Relaxed crystal structures

CuRu2OI6 (Immm), relaxed in r2SCAN+rVV10:
{"group": "Immm", "cell": {"a": 3.927, "b": 11.923, "c": 13.336}, "sites": [["Cu", "2a", 0, 0, 0], ["Ru", "4j", 0.5, 0, 0.1534], ["O", "2b", 0, 0.5, 0.5], ["I", "4j", 0.5, 0, 0.3504], ["I", "8l", 0, 0.1593, 0.1539]]}

CuRu2OI6 (Cm), relaxed in r2SCAN+rVV10:
{"group": "Cm", "cell": {"a": 15.068, "b": 3.968, "c": 10.394, "beta": 106.01}, "sites": [["O", "2a", 0, 0, 0], ["Ru", "2a", 0.0478, 0, 0.1856], ["Ru", "2a", 0.9529, 0, 0.8176], ["I", "2a", 0.121, 0, 0.4609], ["I", "2a", 0.8912, 0, 0.5447], ["I", "2a", 0.1717, 0.5, 0.1744], ["I", "2a", 0.9344, 0.5, 0.2173], ["I", "2a", 0.8301, 0.5, 0.8229], ["I", "2a", 0.0707, 0.5, 0.7909], ["Cu", "2a", 0.223, 0.5, 0.4445]]}

CuRu2OI6 (C2/m), relaxed in r2SCAN+rVV10:
{"group": "C2/m", "cell": {"a": 12.571, "b": 13.274, "c": 7.772, "beta": 109.07}, "sites": [["Ru", "8j", 0.1691, 0.1422, 0.0883], ["O", "4i", 0.1627, 0, 0.0739], ["I", "8j", 0.0006, 0.1433, 0.2389], ["I", "8j", 0.3283, 0.1517, 0.9264], ["I", "8j", 0.3178, 0.1359, 0.4196], ["Cu", "4h", 0, 0.2679, 0.5]]}

CuRu2OI6 (P2/c), relaxed in r2SCAN+rVV10:
{"group": "P2/c", "cell": {"a": 20.047, "b": 3.97, "c": 14.882, "beta": 99.22}, "sites": [["Ru", "2a", 0, 0, 0], ["Ru", "2e", 0, -0.0104, 0.25], ["O", "4g", 0, -0.0072, 0.125], ["I", "4g", 0.0938, 0.4996, 0.0202], ["I", "4g", 0.0944, 0.4851, 0.2705], ["Ru", "4g", 0.3408, 0.2716, 0.1225], ["I", "4g", 0.2682, 0.2511, 0.9479], ["I", "4g", 0.4124, 0.2679, 0.2896], ["I", "4g", 0.4208, 0.7708, 0.073], ["I", "4g", 0.2623, 0.7749, 0.1676], ["Cu", "4g", 0.34, 0.7507, 0.9098]]}

CuRu2OI6 (P2/m), relaxed in r2SCAN+rVV10:
{"group": "P2/m", "cell": {"a": 7.346, "b": 3.913, "c": 20.912, "beta": 102}, "sites": [["Ru", "1a", 0, 0, 0], ["Ru", "1d", 0.5, 0, 0], ["O", "2m", 0.2497, 0, -0.0002], ["I", "2n", 0.0552, 0.5, 0.0922], ["I", "2n", 0.5537, 0.5, 0.0922], ["Ru", "2n", 0.2434, 0.5, 0.3345], ["I", "2n", 0.9049, 0.5, 0.2538], ["I", "2n", 0.5878, 0.5, 0.4166], ["I", "2m", 0.1355, 0, 0.4154], ["I", "2m", 0.3529, 0, 0.2646], ["Cu", "2n", 0.8764, 0.5, 0.3704]]}

CuRu2OI6 (P-1), relaxed in r2SCAN+rVV10:
{"group": "P-1", "cell": {"a": 7.396, "b": 11.966, "c": 19.812, "alpha": 92.02, "beta": 93.35, "gamma": 89.84}, "sites": [["Ru", "1c", 0, 0.5, 0], ["Ru", "1e", 0.5, 0.5, 0], ["Ru", "2i", -0.0011, 0.166, 0.0007], ["Ru", "2i", 0.4989, 0.1666, 0.0004], ["O", "2i", 0.2499, 0.4999, 0.0001], ["O", "2i", 0.249, 0.1665, 0.0008], ["O", "2i", 0.2509, 0.8333, -0.0005], ["I", "2i", 0.014, 0.0042, 0.093], ["I", "2i", 0.014, 0.3398, 0.0956], ["I", "2i", 0.0148, 0.6721, 0.0937], ["I", "2i", 0.5153, 0.0048, 0.0944], ["I", "2i", 0.5139, 0.3386, 0.0937], ["I", "2i", 0.5159, 0.6731, 0.0932], ["Ru", "1b", 0, 0, 0.5], ["Ru", "1h", 0.5, 0.5, 0.5], ["Ru", "2i", 0.0245, 0.0042, 0.6563], ["Ru", "2i", 0.5238, 0.5117, 0.652], ["I", "2i", 0.3095, -0.0005, 0.5786], ["I", "2i", 0.8682, 0.1628, 0.5809], ["I", "2i", 0.8633, 0.846, 0.5777], ["I", "2i", 0.8106, 0.508, 0.5777], ["I", "2i", 0.3542, 0.6628, 0.5764], ["I", "2i", 0.3628, 0.3446, 0.5781], ["I", "2i", 0.7296, 0.0065, 0.733], ["I", "2i", 0.196, 0.1644, 0.7406], ["I", "2i", 0.1929, 0.8535, 0.7387], ["I", "2i", 0.2361, 0.5113, 0.7376], ["I", "2i", 0.6796, 0.6795, 0.7299], ["I", "2i", 0.6945, 0.361, 0.7336], ["Cu", "2i", 0.0289, 0.345, 0.7163], ["Cu", "2i", 0.0157, 0.6751, 0.7346], ["Cu", "2i", 0.5312, 0.1739, 0.7197]]}

CuRu2OI6 (P2/m), relaxed in r2SCAN+rVV10:
{"group": "P2/m", "cell": {"a": 14.699, "b": 3.94, "c": 20.256, "beta": 92.37}, "sites": [["Ru", "1a", 0, 0, 0], ["Ru", "1d", 0.5, 0, 0], ["Ru", "2m", 0.2498, 0, -0.002], ["O", "2m", 0.1248, 0, -0.0016], ["O", "2m", 0.3749, 0, -0.0014], ["I", "2n", 0.0063, 0.5, 0.0928], ["I", "2n", 0.2554, 0.5, 0.0907], ["I", "2n", 0.5047, 0.5, 0.0927], ["I", "2n", 0.7551, 0.5, 0.0948], ["Ru", "2m", 0.9874, 0, 0.3385], ["Ru", "2n", 0.2319, 0.5, 0.3428], ["I", "2n", 0.0729, 0.5, 0.4079], ["I", "2m", 0.1458, 0, 0.2696], ["I", "2m", 0.8468, 0, 0.4182], ["I", "2n", 0.3742, 0.5, 0.2635], ["I", "2n", 0.9121, 0.5, 0.2657], ["I", "2m", 0.3024, 0, 0.4164], ["Cu", "2m", 0.6802, 0, 0.3763], ["Cu", "2n", 0.5438, 0.5, 0.2981], ["I", "2n", 0.5879, 0.5, 0.4243], ["I", "2m", 0.635, 0, 0.2482]]}

CuRu2OI6 (Pc), relaxed in r2SCAN+rVV10:
{"group": "Pc", "cell": {"a": 20.1, "b": 11.77, "c": 7.332, "beta": 92.53}, "sites": [["Ru", "2a", 0.0006, 0.0001, 0.413], ["Ru", "2a", -0.0005, 0.3329, 0.4158], ["Ru", "2a", 0, 0.6672, 0.416], ["O", "2a", 0.0006, 0, 0.6632], ["O", "2a", -0.0003, 0.3327, 0.6659], ["O", "2a", -0.0003, 0.6673, 0.6658], ["I", "2a", 0.0941, 0.1672, 0.4259], ["I", "2a", 0.0927, 0.4995, 0.4272], ["I", "2a", 0.0947, 0.8338, 0.4258], ["I", "2a", 0.9057, 0.1656, 0.403], ["I", "2a", 0.9062, 0.5003, 0.4047], ["I", "2a", 0.9068, 0.8346, 0.4034], ["Ru", "2a", 0.3467, 0.9197, 0.0744], ["I", "2a", 0.417, 0.9232, 0.3994], ["I", "2a", 0.2731, 0.9298, 0.7513], ["I", "2a", 0.4292, 0.7561, 0.9402], ["I", "2a", 0.2638, 0.7539, 0.1822], ["I", "2a", 0.4296, 0.5885, 0.4355], ["I", "2a", 0.2525, 0.5962, 0.6928], ["Cu", "2a", 0.3025, 0.5795, 0.367], ["Cu", "2a", 0.3794, 0.5839, 0.7591], ["Cu", "2a", 0.5641, 0.753, 0.9471], ["I", "2a", 0.5896, 0.7518, 0.2997], ["I", "2a", 0.5888, 0.5729, 0.7593], ["I", "2a", 0.5906, 0.9296, 0.7536], ["Ru", "2a", 0.6667, 0.0795, 0.9497], ["Ru", "2a", 0.6636, 0.4211, 0.9515], ["I", "2a", 0.7387, 0.7473, 0.5954], ["I", "2a", 0.7354, 0.5727, 0.1488], ["I", "2a", 0.7397, 0.9315, 0.1502]]}

CuRu2OI6 (P2/c), relaxed in r2SCAN+rVV10:
{"group": "P2/c", "cell": {"a": 19.972, "b": 7.96, "c": 14.914, "beta": 98.94}, "sites": [["Ru", "2a", 0, 0, 0], ["Ru", "2c", 0, 0.5, 0], ["Ru", "2e", 0, 0.9953, 0.25], ["Ru", "2e", 0, 0.4952, 0.25], ["O", "4g", 0.0001, 0.9967, 0.125], ["O", "4g", 0.0001, 0.4968, 0.125], ["I", "4g", 0.0937, 0.2498, 0.0193], ["I", "4g", 0.0939, 0.7495, 0.0191], ["I", "4g", 0.0945, 0.2432, 0.2699], ["I", "4g", 0.0945, 0.7431, 0.2699], ["Ru", "4g", 0.3413, 0.1378, 0.1209], ["Ru", "4g", 0.3402, 0.6379, 0.1165], ["I", "4g", 0.2679, 0.1234, 0.951], ["I", "4g", 0.2713, 0.6423, 0.9454], ["I", "4g", 0.4089, 0.1464, 0.291], ["I", "4g", 0.4115, 0.6296, 0.2863], ["I", "4g", 0.4209, 0.3871, 0.0686], ["I", "4g", 0.4212, 0.8894, 0.0755], ["I", "4g", 0.2614, 0.3911, 0.1618], ["I", "4g", 0.2613, 0.8893, 0.1685], ["Cu", "4g", 0.3344, 0.3844, 0.9074], ["Cu", "4g", 0.3463, 0.89, 0.3315]]}

CuRu2OI6 (C2/m), relaxed in r2SCAN+rVV10:
{"group": "C2/m", "cell": {"a": 79.698, "b": 3.951, "c": 14.735, "beta": 92.05}, "sites": [["Ru", "4i", 0.0414, 0, 0.0051], ["Ru", "4i", 0.5403, 0, 0.2486], ["I", "4i", 0.5233, 0, 0.0827], ["I", "4i", 0.0584, 0, 0.171], ["I", "4i", 0.021, 0, 0.8565], ["I", "4i", 0.5606, 0, 0.3974], ["I", "4i", 0.5602, 0, 0.942], ["I", "4i", 0.0215, 0, 0.3113], ["Cu", "4i", 0.0309, 0, 0.6932], ["Cu", "4i", 0.5509, 0, 0.5609], ["I", "4i", 0.5188, 0, 0.5961], ["I", "4i", 0.063, 0, 0.6582], ["Ru", "4i", 0.6227, 0, 0.2578], ["Ru", "4i", 0.1217, 0, 0.5012], ["I", "4i", 0.1051, 0, 0.3357], ["I", "4i", 0.6402, 0, 0.4232], ["I", "4i", 0.6024, 0, 0.1091], ["I", "4i", 0.1415, 0, 0.6525], ["I", "4i", 0.1412, 0, 0.1904], ["I", "4i", 0.6029, 0, 0.5626], ["Cu", "4i", 0.6131, 0, 0.9475], ["Cu", "4i", 0.1328, 0, 0.8182], ["I", "4i", 0.1009, 0, 0.8511], ["I", "4i", 0.6456, 0, 0.9142], ["Ru", "4i", 0.708, 0, 0.0546], ["Ru", "4i", 0.7086, 0, 0.3048], ["Ru", "4i", 0.7084, 0, 0.5545], ["Ru", "4i", 0.708, 0, 0.8045], ["O", "4i", 0.7083, 0, 0.1797], ["O", "4i", 0.7086, 0, 0.4297], ["O", "4i", 0.7083, 0, 0.6796], ["O", "4i", 0.708, 0, 0.9296], ["I", "4i", 0.1845, 0, 0.05], ["I", "4i", 0.1851, 0, 0.3006], ["I", "4i", 0.185, 0, 0.5502], ["I", "4i", 0.1846, 0, 0.8], ["I", "4i", 0.2316, 0, 0.0589], ["I", "4i", 0.232, 0, 0.309], ["I", "4i", 0.2319, 0, 0.5596], ["I", "4i", 0.2316, 0, 0.8095]]}

CuRu2OI6 (C2/m), relaxed in r2SCAN+rVV10:
{"group": "C2/m", "cell": {"a": 39.029, "b": 3.973, "c": 14.79, "beta": 97.32}, "sites": [["Cu", "4i", 0.1704, 0, 0.4431], ["Cu", "4i", 0.3349, 0, 0.7191], ["Ru", "4i", 0.0017, 0, 0.1256], ["Ru", "4i", 0.0013, 0, 0.3755], ["Ru", "4i", 0.1765, 0, 0.7451], ["Ru", "4i", 0.3356, 0, 0.0208], ["O", "2a", 0, 0, 0], ["O", "2c", 0, 0, 0.5], ["O", "4i", 0.0021, 0, 0.2508], ["I", "4i", 0.124, 0, 0.2954], ["I", "4i", 0.1229, 0, 0.0181], ["I", "4i", 0.1376, 0, 0.5811], ["I", "4i", 0.2047, 0, 0.9246], ["I", "4i", 0.2828, 0, 0.2961], ["I", "4i", 0.2887, 0, 0.5716], ["I", "4i", 0.3005, 0, 0.8534], ["I", "4i", 0.3632, 0, 0.1984], ["I", "4i", 0.4506, 0, 0.607], ["I", "4i", 0.4501, 0, 0.859], ["I", "4i", 0.453, 0, 0.3589], ["I", "4i", 0.454, 0, 0.1104]]}
